Relaxed crystal structures

K2PdBrF3 (Amm2), relaxed in r2SCAN:
{"group": "Amm2", "cell": {"a": 3.657, "b": 10.002, "c": 7.71}, "sites": [["K", "4d", 0, 0.2053, 0], ["Pd", "2b", 0.5, 0, 0.2888], ["Br", "2b", 0.5, 0, 0.5993], ["F", "2b", 0.5, 0, 0.0266], ["F", "4e", 0.5, 0.1974, 0.2784]]}

K2PtI4 (P4/mmm), relaxed in r2SCAN:
{"group": "P4/mmm", "cell": {"a": 8.023, "c": 4.634}, "sites": [["K", "2e", 0, 0.5, 0.5], ["Pt", "1a", 0, 0, 0], ["I", "4j", 0.2319, 0.2319, 0]]}

K2PdIF3 (Amm2), relaxed in r2SCAN:
{"group": "Amm2", "cell": {"a": 3.791, "b": 10.276, "c": 7.725}, "sites": [["K", "4d", 0, 0.1977, 0], ["Pd", "2b", 0.5, 0, 0.297], ["I", "2b", 0.5, 0, 0.6264], ["F", "2b", 0.5, 0, 0.0324], ["F", "4e", 0.5, 0.1926, 0.2864]]}

K2PdBr2F2 (Cmmm), relaxed in r2SCAN:
{"group": "Cmmm", "cell": {"a": 8.247, "b": 10.599, "c": 3.859}, "sites": [["K", "4f", 0.25, 0.25, 0.5], ["Pd", "2a", 0, 0, 0], ["Br", "4g", 0.2953, 0, 0], ["F", "4i", 0, 0.188, 0]]}

K2PdBr2F2 (Cm), relaxed in r2SCAN:
{"group": "Cm", "cell": {"a": 8.441, "b": 10.524, "c": 4.67, "beta": 122.75}, "sites": [["K", "4b", 0, 0.2308, 0], ["Pd", "2a", 0.3921, 0, 0.422], ["Br", "2a", 0.1441, 0, 0.5493], ["Br", "2a", 0.6838, 0, 0.4239], ["F", "4b", 0.382, 0.1883, 0.3959]]}

K2PdBr3F (Amm2), relaxed in r2SCAN:
{"group": "Amm2", "cell": {"a": 4.022, "b": 9.068, "c": 10.861}, "sites": [["K", "4d", 0, 0.2067, 0], ["Pd", "2b", 0.5, 0, 0.2427], ["Br", "2b", 0.5, 0, 0.4629], ["F", "2b", 0.5, 0, 0.0526], ["Br", "4e", 0.5, 0.2706, 0.2433]]}
